Relaxed structures from a DFT study of atomic I adsorbed on Ru/Si-terminated CsCl-type RuSi(110) precovered with 2.9 Me-amd per nm²

They can include metastable forms and reference structures, such as a clean host or a free molecule. Learned potentials proposed many of the starting structures, and made any amorphous part.

A slab (C20H45IN10Ru56Si56), relaxed in rev-vdW-DF2 with the first 56 atoms held:
188
Lattice="14.3579 0 0 -4.786 11.8446 0 0 0 25" pbc="T T F"
Si 3.59 0 6
Si 10.768 0 6
Ru 1.196 0.846 6
Ru 8.375 0.846 6
Si 5.982 1.692 6
Si 13.161 1.692 6
Ru 3.59 2.538 6
Ru 10.768 2.538 6
Si 1.196 3.384 6
Si 8.375 3.384 6
Ru -1.196 4.23 6
Ru 5.982 4.23 6
Si 3.59 5.076 6
Si 10.768 5.076 6
Ru 1.196 5.922 6
Ru 8.375 5.922 6
Si -1.196 6.768 6
Si 5.982 6.768 6
Ru 3.59 7.614 6
Ru 10.768 7.614 6
Si 1.197 8.46 6
Si 8.375 8.46 6
Ru -1.196 9.306 6
Ru 5.982 9.306 6
Si -3.59 10.152 6
Si 3.59 10.152 6
Ru 1.197 10.999 6
Ru 8.375 10.999 6
Si 0 0 8.072
Si 7.179 0 8.072
Ru 4.786 0.846 8.072
Ru 11.965 0.846 8.072
Si 2.393 1.692 8.072
Si 9.572 1.692 8.072
Ru 0 2.538 8.072
Ru 7.179 2.538 8.072
Si 4.786 3.384 8.072
Si 11.965 3.384 8.072
Ru 2.393 4.23 8.072
Ru 9.572 4.23 8.072
Si 0 5.076 8.072
Si 7.179 5.076 8.072
Ru -2.393 5.922 8.072
Ru 4.786 5.922 8.072
Si 2.393 6.768 8.072
Si 9.572 6.768 8.072
Ru 0 7.614 8.072
Ru 7.179 7.614 8.072
Si -2.393 8.46 8.072
Si 4.786 8.46 8.072
Ru 2.393 9.306 8.072
Ru 9.572 9.306 8.072
Si 0 10.152 8.072
Si 7.179 10.152 8.072
Ru -2.393 10.999 8.072
Ru 4.786 10.999 8.072
Ru -1.214 9.328 10.032
Ru 1.241 0.8 10.119
Ru 8.39 0.842 10.142
Ru 10.775 2.543 10.129
Ru 3.542 2.596 10.129
Ru -1.211 4.227 10.075
Ru 5.982 4.176 10.115
Ru 1.181 5.894 10.084
Ru 8.381 5.877 10.114
Ru 3.624 7.623 10.059
Ru 10.707 7.614 10.082
Ru 5.979 9.352 10.125
Ru 1.242 11.022 10.054
Ru 8.408 10.996 10.146
Si 5.982 1.67 10.19
Si 13.182 1.708 10.191
Si 1.191 3.418 10.192
Si 8.378 3.37 10.205
Si 10.781 5.091 10.19
Si -1.2 6.816 10.184
Si 5.973 6.774 10.162
Si 1.173 8.464 10.199
Si 8.384 8.458 10.215
Si 3.575 10.143 10.229
Si -1.167 11.8 10.202
Si 5.992 11.843 10.219
Si 3.547 5.115 10.261
Si -3.536 10.114 10.278
Ru 4.791 0.846 12.11
Si 9.572 1.684 12.141
Ru 0.021 2.569 12.111
Si 7.169 5.057 12.123
Ru -2.359 5.94 12.104
Ru 7.142 7.601 12.143
Ru 2.317 9.262 12.141
Si 0.01 0.024 12.159
Ru 11.962 0.835 12.238
Si 2.381 1.696 12.172
Si 4.787 3.369 12.188
Si 12.003 3.433 12.16
Ru 9.556 4.217 12.242
Ru 4.832 5.941 12.159
Si 9.593 6.774 12.172
Ru -0.042 7.69 12.155
Si 4.646 8.443 12.167
Si 7.215 10.117 12.162
Si 2.339 11.755 12.209
Ru 7.23 2.556 12.26
Ru 2.383 4.297 12.3
Si 0.036 5.174 12.259
Ru 9.62 9.257 12.3
Ru -2.353 11.002 12.288
Ru 4.845 11.028 12.285
Si 2.266 6.73 12.846
Si -2.357 8.435 12.796
Si -0.072 10.162 12.853
N 11.728 0.89 14.345
N 7.464 2.764 14.365
N 9.395 4.09 14.351
N 5.172 11.199 14.404
H 13.475 2.034 14.484
H 3.096 2.16 14.493
N 2.589 4.203 14.464
H 11.212 5.118 14.489
N 9.595 9.108 14.458
N -2.429 11.295 14.458
H -4.505 11.572 14.477
H 5.816 1.502 14.58
N -2.62 8.224 14.618
H 3.903 9.57 14.634
I 6.01 6.422 14.736
N 2.268 6.489 14.675
H 7.967 10.416 14.651
N -0.197 10.674 14.66
H -0.657 7.575 14.771
H 2.011 8.508 14.843
H 1.847 10.453 14.837
C 10.794 0.205 15.013
C 8.382 3.507 14.999
C 12.61 1.767 15.111
C 10.339 4.894 15.119
C -3.645 11.745 15.128
C 6.383 2.227 15.178
C 2.818 2.961 15.189
C 2.467 5.276 15.227
C 10.555 8.558 15.184
H 7.613 8.749 15.157
C 8.383 9.538 15.162
C -1.349 11.146 15.199
H 1.167 0.977 15.348
C 4.429 10.289 15.267
H 12.115 2.715 15.391
H 9.891 5.864 15.41
C -1.534 7.688 15.429
H 5.683 3.03 15.481
C 2.17 7.661 15.52
C 0.992 10.65 15.494
H 1.911 2.647 15.737
H -1.762 6.687 15.841
H 3.635 3.055 15.925
H 5.099 9.72 15.939
H 3.675 10.806 15.889
H 12.991 1.283 16.028
H 10.703 4.382 16.028
H 1.176 11.613 15.989
H 6.752 1.724 16.09
H 3.093 7.843 16.097
H -3.845 11.201 16.065
H 1.309 7.613 16.209
H 8.581 9.833 16.205
H -1.265 8.365 16.259
H 0.952 9.867 16.271
C 10.69 0.394 16.516
C 8.233 3.697 16.497
H 7.189 3.923 16.747
C 2.546 5.154 16.731
C 10.352 8.275 16.657
C -1.308 11.528 16.662
H 4.17 0.529 16.805
H 10.91 1.432 16.793
H 9.687 0.153 16.882
H 8.841 4.524 16.871
H 9.329 7.929 16.853
H 8.52 2.784 17.045
H 3.579 4.919 17.035
H 11.046 7.508 17.014
H -2.282 11.833 17.05
H 1.902 4.341 17.094
H 6.617 11.591 17.054
H 2.253 6.076 17.238
H 10.52 9.181 17.266
H -0.929 10.7 17.279

A slab (C20H45IN10Ru56Si56), relaxed in rev-vdW-DF2 with the first 56 atoms held:
188
Lattice="14.3579 0 0 -4.786 11.8446 0 0 0 25" pbc="T T F"
Si 3.59 0 6
Si 10.768 0 6
Ru 1.196 0.846 6
Ru 8.375 0.846 6
Si 5.982 1.692 6
Si 13.161 1.692 6
Ru 3.59 2.538 6
Ru 10.768 2.538 6
Si 1.196 3.384 6
Si 8.375 3.384 6
Ru -1.196 4.23 6
Ru 5.982 4.23 6
Si 3.59 5.076 6
Si 10.768 5.076 6
Ru 1.196 5.922 6
Ru 8.375 5.922 6
Si -1.196 6.768 6
Si 5.982 6.768 6
Ru 3.59 7.614 6
Ru 10.768 7.614 6
Si 1.197 8.46 6
Si 8.375 8.46 6
Ru -1.196 9.306 6
Ru 5.982 9.306 6
Si -3.59 10.152 6
Si 3.59 10.152 6
Ru 1.197 10.999 6
Ru 8.375 10.999 6
Si 0 0 8.072
Si 7.179 0 8.072
Ru 4.786 0.846 8.072
Ru 11.965 0.846 8.072
Si 2.393 1.692 8.072
Si 9.572 1.692 8.072
Ru 0 2.538 8.072
Ru 7.179 2.538 8.072
Si 4.786 3.384 8.072
Si 11.965 3.384 8.072
Ru 2.393 4.23 8.072
Ru 9.572 4.23 8.072
Si 0 5.076 8.072
Si 7.179 5.076 8.072
Ru -2.393 5.922 8.072
Ru 4.786 5.922 8.072
Si 2.393 6.768 8.072
Si 9.572 6.768 8.072
Ru 0 7.614 8.072
Ru 7.179 7.614 8.072
Si -2.393 8.46 8.072
Si 4.786 8.46 8.072
Ru 2.393 9.306 8.072
Ru 9.572 9.306 8.072
Si 0 10.152 8.072
Si 7.179 10.152 8.072
Ru -2.393 10.999 8.072
Ru 4.786 10.999 8.072
Ru -1.21 9.329 10.036
Ru 1.238 11.024 10.047
Ru 1.231 0.801 10.139
Ru 8.386 0.846 10.14
Ru 10.776 2.539 10.14
Ru 3.571 2.56 10.103
Ru -1.197 4.197 10.089
Ru 5.951 4.219 10.146
Ru 1.172 5.909 10.056
Ru 8.389 5.851 10.104
Ru 3.637 7.605 10.073
Ru 10.7 7.616 10.079
Ru 5.961 9.373 10.105
Si 10.777 0.004 10.219
Si 5.975 1.675 10.189
Si 13.179 1.701 10.235
Si 1.192 3.395 10.174
Si 8.371 3.374 10.22
Si 10.774 5.084 10.193
Si -1.204 6.817 10.175
Si 5.965 6.769 10.172
Si 1.173 8.458 10.195
Si 8.384 8.46 10.169
Si 3.572 10.141 10.206
Ru 8.399 11.006 10.15
Si -1.167 11.799 10.203
Si 3.556 5.113 10.254
Si -3.535 10.111 10.296
Ru 4.799 0.834 12.113
Si 9.556 1.676 12.146
Si 7.155 5.099 12.145
Ru -2.366 5.939 12.089
Ru 7.174 7.615 12.067
Ru 2.334 9.279 12.114
Si -0.001 0.018 12.184
Si 2.442 1.671 12.167
Ru 0.05 2.562 12.168
Si 4.753 3.362 12.215
Si 12.008 3.429 12.184
Ru 2.333 4.242 12.173
Si 0.025 5.214 12.214
Si 9.587 6.764 12.186
Ru -0.029 7.67 12.156
Si 4.712 8.44 12.174
Si 7.202 10.113 12.152
Si 2.354 11.767 12.194
Ru 11.928 0.822 12.273
Ru 7.206 2.551 12.253
Ru 9.54 4.202 12.257
Ru 4.756 5.959 12.282
Ru 9.594 9.261 12.289
Ru -2.348 10.983 12.312
Ru 4.822 11.002 12.271
Si 2.373 6.792 12.821
Si -2.4 8.392 12.832
Si -0.085 10.098 12.794
N 11.605 0.809 14.383
N 7.424 2.681 14.376
N 9.358 4.008 14.371
N 4.813 6.035 14.435
N 9.508 9.122 14.441
N 5.1 11.056 14.394
H 5.837 1.332 14.532
N -2.321 11.225 14.473
H 13.309 2.002 14.565
H 11.2 4.979 14.554
H 6.822 6.601 14.603
N -2.75 8.158 14.649
H 3.905 9.35 14.592
N -0.118 10.508 14.607
H 7.943 10.501 14.63
H -4.377 11.628 14.595
N 2.622 6.753 14.654
I 1.459 3.485 14.755
H -0.998 7.083 14.76
H 1.791 9.742 14.751
H 6.521 4.876 14.858
H 0.816 7.699 14.896
C 10.694 0.074 15.027
C 8.363 3.388 15.019
H 7.473 8.824 14.973
C 6.12 5.88 15.062
C 8.282 9.569 15.098
C 12.477 1.661 15.186
C 6.371 2.051 15.168
C 10.301 4.793 15.157
C 3.775 6.312 15.202
C 10.431 8.544 15.19
C 4.439 10.06 15.233
C -1.221 11.046 15.179
C -3.484 11.69 15.224
H 9.876 5.785 15.411
C 1.096 10.318 15.379
H 1.416 0.898 15.53
H 5.614 2.784 15.517
C 1.506 7.107 15.51
C -1.752 7.473 15.455
H 11.959 2.567 15.554
H 1.591 11.271 15.623
H 5.172 9.487 15.836
H 0.962 6.215 15.87
H 3.702 10.498 15.929
H 6.767 1.509 16.046
H -2.161 6.607 16
H 12.908 1.126 16.052
H 10.613 4.294 16.091
H 6.117 6.06 16.147
H -3.667 11.082 16.126
H -1.256 8.15 16.176
H 8.416 9.771 16.172
H 0.92 9.756 16.31
H 1.821 7.717 16.371
C 10.58 0.205 16.535
C 8.286 3.539 16.53
C -1.176 11.448 16.635
C 3.818 6.134 16.705
C 10.176 8.289 16.662
H 3.114 0.573 16.776
H 8.544 4.563 16.828
H 9.193 7.818 16.811
H 9.555 0.012 16.872
H 10.865 1.208 16.869
H 7.285 3.327 16.912
H 8.993 2.861 17.036
H 4.521 5.344 16.989
H -0.149 11.531 17.003
H 2.829 5.843 17.075
H 10.936 7.64 17.104
H 6.452 11.329 17.053
H 4.114 7.063 17.222
H 10.174 9.232 17.233
H -1.704 10.714 17.267

A slab (C20H45IN10Ru56Si56), relaxed in rev-vdW-DF2 with the first 56 atoms held:
188
Lattice="14.3579 0 0 -4.786 11.8446 0 0 0 25" pbc="T T F"
Si 3.59 0 6
Si 10.768 0 6
Ru 1.196 0.846 6
Ru 8.375 0.846 6
Si 5.982 1.692 6
Si 13.161 1.692 6
Ru 3.59 2.538 6
Ru 10.768 2.538 6
Si 1.196 3.384 6
Si 8.375 3.384 6
Ru -1.196 4.23 6
Ru 5.982 4.23 6
Si 3.59 5.076 6
Si 10.768 5.076 6
Ru 1.196 5.922 6
Ru 8.375 5.922 6
Si -1.196 6.768 6
Si 5.982 6.768 6
Ru 3.59 7.614 6
Ru 10.768 7.614 6
Si 1.197 8.46 6
Si 8.375 8.46 6
Ru -1.196 9.306 6
Ru 5.982 9.306 6
Si -3.59 10.152 6
Si 3.59 10.152 6
Ru 1.197 10.999 6
Ru 8.375 10.999 6
Si 0 0 8.072
Si 7.179 0 8.072
Ru 4.786 0.846 8.072
Ru 11.965 0.846 8.072
Si 2.393 1.692 8.072
Si 9.572 1.692 8.072
Ru 0 2.538 8.072
Ru 7.179 2.538 8.072
Si 4.786 3.384 8.072
Si 11.965 3.384 8.072
Ru 2.393 4.23 8.072
Ru 9.572 4.23 8.072
Si 0 5.076 8.072
Si 7.179 5.076 8.072
Ru -2.393 5.922 8.072
Ru 4.786 5.922 8.072
Si 2.393 6.768 8.072
Si 9.572 6.768 8.072
Ru 0 7.614 8.072
Ru 7.179 7.614 8.072
Si -2.393 8.46 8.072
Si 4.786 8.46 8.072
Ru 2.393 9.306 8.072
Ru 9.572 9.306 8.072
Si 0 10.152 8.072
Si 7.179 10.152 8.072
Ru -2.393 10.999 8.072
Ru 4.786 10.999 8.072
Ru -1.215 9.329 10.033
Ru 1.237 0.801 10.119
Ru 8.39 0.843 10.141
Ru 10.777 2.541 10.13
Ru 3.545 2.594 10.126
Ru -1.213 4.229 10.074
Ru 5.982 4.176 10.115
Ru 1.182 5.894 10.086
Ru 8.381 5.876 10.114
Ru 3.623 7.623 10.058
Ru 10.706 7.615 10.083
Ru 5.978 9.352 10.126
Ru 1.243 11.02 10.051
Ru 8.409 10.994 10.148
Si 5.985 1.67 10.189
Si 13.181 1.706 10.191
Si 1.19 3.417 10.188
Si 8.378 3.37 10.204
Si 10.782 5.092 10.19
Si -1.2 6.817 10.185
Si 5.973 6.774 10.162
Si 1.171 8.464 10.201
Si 8.384 8.457 10.215
Si 3.573 10.142 10.229
Si -1.166 11.8 10.202
Si 5.992 11.843 10.219
Si 3.549 5.115 10.259
Si -3.536 10.115 10.283
Ru 4.8 0.839 12.108
Si 9.572 1.684 12.139
Ru 0.017 2.574 12.109
Si 7.168 5.057 12.125
Ru -2.361 5.942 12.105
Ru 7.145 7.6 12.143
Ru 2.315 9.258 12.143
Si 0.001 0.015 12.166
Ru 11.962 0.829 12.243
Si 2.39 1.703 12.151
Si 4.793 3.365 12.19
Si 12.002 3.435 12.159
Ru 9.558 4.215 12.24
Ru 4.829 5.946 12.158
Si 9.594 6.773 12.172
Ru -0.043 7.689 12.158
Si 4.644 8.442 12.167
Si 7.214 10.116 12.164
Si 2.335 11.747 12.208
Ru 7.229 2.56 12.258
Ru 2.389 4.286 12.297
Si 0.036 5.172 12.258
Ru 9.623 9.254 12.304
Ru -2.353 11.019 12.295
Ru 4.839 11.028 12.282
Si 2.264 6.72 12.844
Si -2.356 8.44 12.806
Si -0.083 10.155 12.877
N 9.392 4.094 14.346
N 11.701 0.895 14.353
N 7.483 2.736 14.364
N 5.157 11.189 14.4
N -2.417 11.348 14.446
H 0.995 1.076 14.527
H 13.393 2.117 14.482
H 3.185 2.163 14.481
N 2.598 4.186 14.461
H 11.215 5.103 14.509
N 9.591 9.115 14.465
H 5.905 1.389 14.572
N -2.624 8.228 14.629
H 3.873 9.57 14.621
H 7.913 10.364 14.64
I 6.008 6.393 14.739
N 2.26 6.471 14.673
N -0.233 10.599 14.698
H -0.675 7.534 14.778
H 2.017 8.491 14.845
H -4.483 11.327 14.829
H 1.824 10.511 14.876
C 1.18 0.109 15.022
C 10.775 0.194 15.016
C 8.386 3.497 14.995
C 12.57 1.778 15.127
C 10.32 4.909 15.118
C 6.457 2.111 15.186
C 2.864 2.946 15.181
C 2.463 5.256 15.224
C 10.553 8.568 15.193
H 7.63 8.702 15.202
C 8.37 9.52 15.171
C -1.39 11.075 15.224
C 4.418 10.271 15.258
H 9.876 5.893 15.364
C -1.549 7.661 15.437
H 12.042 2.687 15.471
C 2.166 7.641 15.519
C 0.955 10.608 15.538
H 5.728 2.857 15.554
H 1.967 2.586 15.714
H -1.802 6.663 15.84
H 3.673 3.069 15.921
H 5.092 9.682 15.909
H 3.679 10.784 15.903
H 13.01 1.272 16.005
H 1.245 0.3 16.102
H 6.888 1.58 16.055
H 10.646 4.421 16.055
H 3.087 7.814 16.103
H 1.062 11.553 16.088
H 1.301 7.596 16.204
H 8.573 9.854 16.203
H -1.264 8.324 16.272
H 0.975 9.78 16.266
C 10.671 0.351 16.522
C 8.252 3.701 16.493
C 2.537 5.137 16.728
C 10.334 8.288 16.665
C -1.445 11.275 16.726
H 10.99 1.347 16.844
H 7.201 3.684 16.799
H 8.661 4.669 16.799
H 9.333 7.869 16.835
H 9.641 0.201 16.864
H 3.529 0.483 16.998
H 3.582 4.976 17.042
H 6.515 11.456 17.047
H 8.781 2.912 17.055
H 1.949 4.28 17.084
H 11.072 7.581 17.055
H -2.426 10.999 17.129
H 2.173 6.035 17.233
H -0.695 10.662 17.236
H 10.407 9.212 17.262

A slab (C20H45N10Ru56Si56), relaxed in rev-vdW-DF2 with the first 56 atoms held:
187
Lattice="14.3579 0 0 -4.786 11.8446 0 0 0 25" pbc="T T F"
Si 3.59 0 6
Si 10.768 0 6
Ru 1.196 0.846 6
Ru 8.375 0.846 6
Si 5.982 1.692 6
Si 13.161 1.692 6
Ru 3.59 2.538 6
Ru 10.768 2.538 6
Si 1.196 3.384 6
Si 8.375 3.384 6
Ru -1.196 4.23 6
Ru 5.982 4.23 6
Si 3.59 5.076 6
Si 10.768 5.076 6
Ru 1.196 5.922 6
Ru 8.375 5.922 6
Si -1.196 6.768 6
Si 5.982 6.768 6
Ru 3.59 7.614 6
Ru 10.768 7.614 6
Si 1.197 8.46 6
Si 8.375 8.46 6
Ru -1.196 9.306 6
Ru 5.982 9.306 6
Si -3.59 10.152 6
Si 3.59 10.152 6
Ru 1.197 10.999 6
Ru 8.375 10.999 6
Si 0 0 8.072
Si 7.179 0 8.072
Ru 4.786 0.846 8.072
Ru 11.965 0.846 8.072
Si 2.393 1.692 8.072
Si 9.572 1.692 8.072
Ru 0 2.538 8.072
Ru 7.179 2.538 8.072
Si 4.786 3.384 8.072
Si 11.965 3.384 8.072
Ru 2.393 4.23 8.072
Ru 9.572 4.23 8.072
Si 0 5.076 8.072
Si 7.179 5.076 8.072
Ru -2.393 5.922 8.072
Ru 4.786 5.922 8.072
Si 2.393 6.768 8.072
Si 9.572 6.768 8.072
Ru 0 7.614 8.072
Ru 7.179 7.614 8.072
Si -2.393 8.46 8.072
Si 4.786 8.46 8.072
Ru 2.393 9.306 8.072
Ru 9.572 9.306 8.072
Si 0 10.152 8.072
Si 7.179 10.152 8.072
Ru -2.393 10.999 8.072
Ru 4.786 10.999 8.072
Ru 3.614 7.645 10.045
Ru -1.21 9.328 10.034
Ru 1.243 0.798 10.12
Ru 8.39 0.841 10.141
Ru 10.777 2.534 10.126
Ru 3.541 2.596 10.126
Ru -1.216 4.227 10.075
Ru 5.997 4.164 10.106
Ru 1.177 5.889 10.079
Ru 8.386 5.858 10.112
Si 5.962 6.766 10.146
Ru 10.71 7.613 10.08
Ru 5.972 9.379 10.105
Ru 1.242 11.024 10.057
Ru 8.418 10.993 10.143
Si 10.78 0.001 10.219
Si 5.986 1.675 10.192
Si 13.182 1.705 10.19
Si 1.191 3.416 10.194
Si 8.371 3.376 10.222
Si 3.55 5.119 10.24
Si 10.777 5.089 10.19
Si -1.2 6.815 10.186
Si 1.185 8.467 10.197
Si 8.38 8.453 10.199
Si 3.586 10.142 10.239
Si -1.164 11.803 10.203
Si -3.536 10.109 10.28
Ru 4.788 0.857 12.111
Si 9.567 1.676 12.149
Ru 0.017 2.57 12.111
Ru -2.364 5.944 12.105
Ru 4.806 5.938 12.106
Ru 7.118 7.605 12.084
Ru -0.016 7.686 12.148
Ru 2.334 9.269 12.144
Si 7.214 10.1 12.148
Si 0.011 0.012 12.164
Ru 11.975 0.825 12.235
Si 2.383 1.699 12.165
Si 4.799 3.403 12.184
Si 11.996 3.427 12.161
Ru 9.569 4.192 12.239
Si 9.549 6.749 12.165
Si 2.354 11.773 12.21
Ru 7.23 2.554 12.256
Ru 2.375 4.294 12.293
Si 7.136 5.123 12.254
Si 0.035 5.176 12.258
Si 4.677 8.394 12.261
Ru 9.621 9.234 12.294
Ru -2.352 10.997 12.29
Ru 4.849 11.031 12.285
Si 2.333 6.738 12.83
Si -2.335 8.44 12.773
Si -0.054 10.17 12.826
N 11.754 0.877 14.341
N 7.384 2.841 14.367
N 9.357 4.103 14.354
N 9.593 9.003 14.448
N 5.205 11.179 14.406
H 13.504 2.016 14.481
H 2.979 2.141 14.497
N 2.561 4.202 14.46
H 11.24 4.999 14.518
N -2.412 11.263 14.466
H -4.497 11.48 14.511
H 5.711 1.614 14.587
N -2.587 8.212 14.6
N -0.16 10.703 14.632
N 2.341 6.501 14.669
H -0.602 7.631 14.736
H 3.99 9.514 14.65
H 7.917 10.237 14.704
H 2.112 8.525 14.836
H 1.885 10.474 14.776
H 7.587 8.51 14.946
C 10.822 0.194 15.011
C 8.303 3.586 14.996
C 12.632 1.761 15.103
C 6.238 2.398 15.147
C 10.331 4.869 15.123
C 8.331 9.31 15.124
C 2.663 2.94 15.179
C 2.471 5.278 15.222
C 10.575 8.485 15.17
C -1.317 11.14 15.19
C -3.638 11.646 15.165
H 5.516 3.227 15.299
C 4.487 10.259 15.277
H 1.15 0.865 15.443
H 12.138 2.716 15.365
H 9.951 5.882 15.351
C -1.479 7.705 15.401
C 1.046 10.707 15.443
C 2.239 7.674 15.514
H 1.686 2.657 15.612
H -1.669 6.691 15.799
H 3.709 10.756 15.887
H 1.249 11.691 15.89
H 13.002 1.289 16.031
H 3.399 2.977 16
H 5.169 9.723 15.966
H 6.521 1.995 16.137
H 10.621 4.374 16.068
H 3.145 7.844 16.122
H -3.812 11.05 16.076
H 1.359 7.64 16.178
H -1.229 8.38 16.237
H 8.447 9.463 16.208
H 1.017 9.956 16.252
C 10.707 0.405 16.511
C 8.104 3.873 16.474
C 10.39 8.176 16.642
H 7.057 4.144 16.667
C 2.499 5.149 16.729
C -1.269 11.507 16.657
H 4.242 0.477 16.811
H 10.89 1.456 16.766
H 8.726 4.702 16.819
H 9.403 7.737 16.835
H 9.71 0.139 16.877
H 11.148 7.473 16.999
H -2.234 11.843 17.042
H 8.336 2.991 17.095
H 1.78 4.39 17.069
H 3.497 4.825 17.068
H 6.654 11.641 17.066
H 2.266 6.09 17.232
H 10.471 9.091 17.254
H -0.924 10.657 17.267
